Relaxed structures: I-42d CuGaS2(101) on P31c Si3N4(10-10)

3 cells of CuGaS2(101) on 2 of Si3N4(10-10), with [1-3-1] along [1-213]; the film is strained by −2.7% and −4.3% in the plane and +3.3% along its normal. The learned potential PET-MAD placed the film on the substrate, for up to three pairs of terminations. DFT then relaxed up to 6 Å on each side of the interface, with the rest of the substrate held and the rest of the film rigid, and the same atoms of each slab alone.

The interface (Cu30Ga30N96S60Si72), relaxed in r2SCAN+rVV10:
288
Lattice="5.6136 7.7442 0 -5.6136 7.7442 0 0 0 57.6" pbc="T T F"
N 0.843 6.242 6.514
N 0.843 13.987 6.514
N -4.096 9.035 6.698
N 1.518 9.035 6.698
N -2.829 3.973 7.096
N 2.784 3.973 7.096
Si -4.936 7.752 7.205
Si 0.678 7.752 7.205
Si -3.775 5.329 7.397
Si 1.839 5.329 7.397
Si 1.753 2.566 7.707
Si 1.753 10.31 7.707
Si -1.454 3.574 8.365
Si -1.454 11.318 8.365
N 0.137 2.799 8.602
N 0.137 10.543 8.602
N -0.168 7.744 8.748
N 5.445 7.744 8.748
N -2.599 10.151 8.904
N 3.015 10.151 8.904
N 1.544 5.553 9.071
N 1.544 13.297 9.071
N -1.34 5.07 9.269
N -1.34 12.814 9.269
Si -0.017 6.179 9.525
Si -0.017 13.924 9.525
Si -0.034 1.431 9.793
Si -0.034 9.175 9.793
Si -2.817 5.232 10.188
Si 2.796 5.232 10.188
Si -2.828 9.982 10.554
Si 2.785 9.982 10.554
N -4.171 8.925 10.767
N 1.443 8.925 10.767
N -1.266 9.395 11.054
N 4.348 9.395 11.054
N 2.494 3.848 11.158
N 0.181 6.541 11.212
N 2.494 11.592 11.158
N 0.181 14.285 11.212
N -2.62 6.516 11.307
N 2.994 6.516 11.307
Si -4.027 7.454 11.669
Si 1.587 7.454 11.669
Si -1.166 6.429 12.254
Si 4.447 6.429 12.254
Si -1.166 1.629 12.798
Si -2.808 4.094 12.826
Si 2.806 4.094 12.826
Si -1.166 9.373 12.798
N -1.277 4.9 13.071
N -1.277 12.644 13.071
N 0.218 2.452 13.397
N -3.97 7.744 13.376
N -1.163 7.744 13.376
N 1.644 7.744 13.376
N 4.45 7.744 13.376
N -2.589 10.196 13.355
N 0.218 10.196 13.397
N 3.024 10.196 13.355
N 1.53 4.9 13.681
N 1.53 12.644 13.681
Si -0.001 4.094 13.925
Si -0.001 11.838 13.925
Si -3.973 9.373 13.954
Si 1.64 9.373 13.954
Si -3.973 6.429 14.497
Si 1.64 6.429 14.497
Si -1.166 7.431 15.075
Si 4.447 7.431 15.075
N -2.589 6.536 15.509
N 0.218 6.5 15.489
N 3.024 6.536 15.509
N 0.218 14.244 15.489
N -0.316 3.872 15.611
N -0.316 11.616 15.611
N -4.083 9.431 15.687
N 1.53 9.431 15.687
N -1.277 8.902 15.992
N 4.337 8.902 15.992
Si -0.001 2.301 16.262
Si -0.001 10.045 16.262
Si -0.001 5.221 16.646
Si -0.001 12.966 16.646
Si -2.808 9.093 16.812
Si 2.806 9.093 16.812
Si -2.808 6.173 17.196
Si 2.806 6.173 17.196
N 1.53 5.03 17.466
N 1.53 12.774 17.466
N -1.277 5.559 17.772
N -3.123 7.744 17.847
N 2.491 7.744 17.847
N -1.277 13.303 17.772
N 0.218 2.664 17.948
N 0.218 10.409 17.948
N -2.589 10.372 17.97
N 3.025 10.372 17.97
Si 1.64 3.558 18.383
Si 1.64 11.303 18.383
Si -1.166 2.557 18.961
Si -1.166 10.301 18.961
Si -1.166 5.501 19.504
Si -2.808 7.966 19.533
Si 2.806 7.966 19.533
Si -1.166 13.245 19.504
N -1.277 8.772 19.777
N 4.337 8.772 19.777
N -1.163 3.872 20.082
N 1.644 3.872 20.082
N -2.589 6.324 20.061
N 0.218 6.324 20.103
N 3.025 6.324 20.061
N -1.163 11.616 20.082
N 1.644 11.616 20.082
N 0.218 14.068 20.103
N -4.083 8.772 20.388
N 1.53 8.772 20.388
Si -0.001 0.222 20.632
Si -0.001 7.966 20.632
Si -3.973 5.501 20.66
Si 1.64 5.501 20.66
Si 1.627 2.556 21.192
Si 1.63 10.307 21.204
Si -1.175 3.585 21.792
Si -1.185 11.282 21.78
N 0.198 2.617 22.18
N -2.61 10.382 22.202
N 0.219 10.379 22.205
N 2.997 10.453 22.24
N 5.31 7.711 22.317
N -0.301 7.774 22.323
N 1.528 5.579 22.387
N 1.556 13.264 22.393
N -1.261 5.055 22.719
N -1.305 12.757 22.677
Si 0.006 13.855 22.931
Si 0.014 6.207 22.982
Si -0.024 1.334 23.322
Si -0.007 9.114 23.382
Si 2.79 5.231 23.521
Si -2.782 5.255 23.569
Si -2.86 10.069 23.891
Si 2.784 10.121 23.926
N -4.14 8.901 24.212
N 1.519 8.98 24.287
N 4.312 9.447 24.423
N -1.297 9.547 24.45
N 2.415 3.878 24.521
N -2.565 6.603 24.65
N 0.244 6.651 24.637
N 0.254 14.084 24.608
N 3.053 6.541 24.658
N 2.598 11.662 24.674
Si -4.032 7.375 25.044
Si 1.669 7.449 25.12
Si 4.486 6.312 25.661
Si -1.133 6.586 25.703
Si 4.352 9.163 26.095
Si -1.227 9.479 26.179
Si -2.325 4.091 26.282
Si 2.528 4.1 26.269
N -1.043 5.106 26.456
N -1.466 12.581 26.534
N 4.858 7.696 26.598
N -1.109 7.922 26.736
N -2.739 10.173 26.762
N 3.539 10.289 26.946
Cu 0.76 5.023 27.286
Cu -0.181 11.323 27.307
S 1.889 7.133 27.435
Cu -4.585 7.397 27.359
S 1.641 12.778 27.52
S -3.52 9.322 27.992
Cu 3.71 5.466 28.39
Cu -1.59 7.998 28.628
Cu -1.619 2.756 28.785
S -0.092 9.808 29.047
S -0.09 4.286 29.276
S -0.136 14.578 29.35
Ga 1.551 8.264 29.41
Ga 1.633 2.965 29.801
Ga -3.916 5.56 29.778
S -2.332 12.167 30.344
S -2.215 6.911 30.394
S 3.258 9.404 30.475
Ga -0.589 10.857 31.004
Ga -0.505 5.585 31.062
Ga 5.028 8.157 31.1
S 1.141 7.053 31.422
S 1.172 1.715 31.64
S 1.198 12.081 31.618
Cu 2.745 5.638 32.209
Cu -2.723 8.129 32.23
Cu 2.86 10.731 32.251
S -1.031 9.515 32.799
S -1.031 4.311 32.859
S 4.541 6.856 32.881
Cu 0.69 2.966 33.434
Cu 0.69 8.129 33.434
Cu 0.689 13.292 33.434
S 2.359 4.352 34.062
S -3.255 6.933 34.062
S 2.359 9.515 34.062
Ga -1.545 5.596 34.645
Ga 4.068 8.177 34.645
Ga -1.545 10.759 34.645
S 0.145 1.781 35.276
S 0.145 6.944 35.276
S 0.145 12.107 35.276
Ga 1.839 5.595 35.9
Ga -3.775 8.176 35.9
Ga 1.839 10.758 35.9
S -2.07 4.356 36.485
S 3.544 6.938 36.485
S -2.069 9.519 36.485
Cu -0.403 2.971 37.12
Cu -0.403 8.133 37.12
Cu -0.403 13.296 37.12
S 1.294 4.337 37.718
S -4.319 6.918 37.718
S 1.294 9.499 37.718
Cu -2.627 5.548 38.323
Cu 2.986 8.129 38.323
Cu -2.627 10.71 38.323
S -0.958 1.771 38.951
S -0.958 6.933 38.951
S -0.958 12.096 38.951
Ga 0.751 5.596 39.535
Ga -4.862 8.177 39.535
Ga 0.751 10.759 39.535
S 2.442 6.944 40.166
S -3.172 9.526 40.166
S 2.442 12.107 40.166
Ga -1.478 3.014 40.79
Ga -1.478 8.176 40.79
Ga -1.478 13.339 40.79
S 0.227 4.356 41.375
S 0.227 9.519 41.375
S 0.227 14.682 41.375
Cu 1.894 2.97 42.009
Cu -3.72 5.552 42.009
Cu 1.894 8.133 42.009
S -2.023 6.918 42.608
S 3.591 9.499 42.608
S -2.023 12.081 42.608
Cu -0.331 5.548 43.213
Cu 5.283 8.129 43.213
Cu -0.331 10.71 43.213
S 1.338 6.933 43.841
S -4.275 9.515 43.841
S 1.338 12.096 43.841
Ga 3.048 5.596 44.425
Ga -2.566 8.177 44.425
Ga 3.048 10.759 44.425
S -0.875 4.363 45.055
S 4.738 6.944 45.055
S -0.875 9.526 45.055
Ga 0.819 3.014 45.679
Ga 0.819 8.176 45.679
Ga 0.819 13.339 45.679
S 2.543 4.345 46.256
S -3.071 6.926 46.256
S 2.543 9.508 46.256
Cu -1.356 5.603 46.904
Cu 4.258 8.184 46.904
Cu -1.356 10.766 46.904
S 0.369 1.76 47.51
S 0.369 6.923 47.51
S 0.369 12.086 47.51
Cu 2.006 5.455 48.156
Cu -3.607 8.036 48.156
Cu 2.006 10.618 48.156
S -1.868 4.258 48.642
S 3.745 6.839 48.642
S -1.868 9.42 48.642
Ga -0.078 3.025 49.386
Ga -0.078 8.188 49.386
Ga -0.078 13.351 49.386
Ga -2.21 5.956 50.024
Ga 3.403 8.537 50.024
Ga -2.21 11.119 50.024
S 1.491 4.446 50.115
S -4.123 7.027 50.115
S 1.491 9.608 50.115
S -0.623 1.751 51.143
S -0.623 6.914 51.143
S -0.623 12.076 51.143
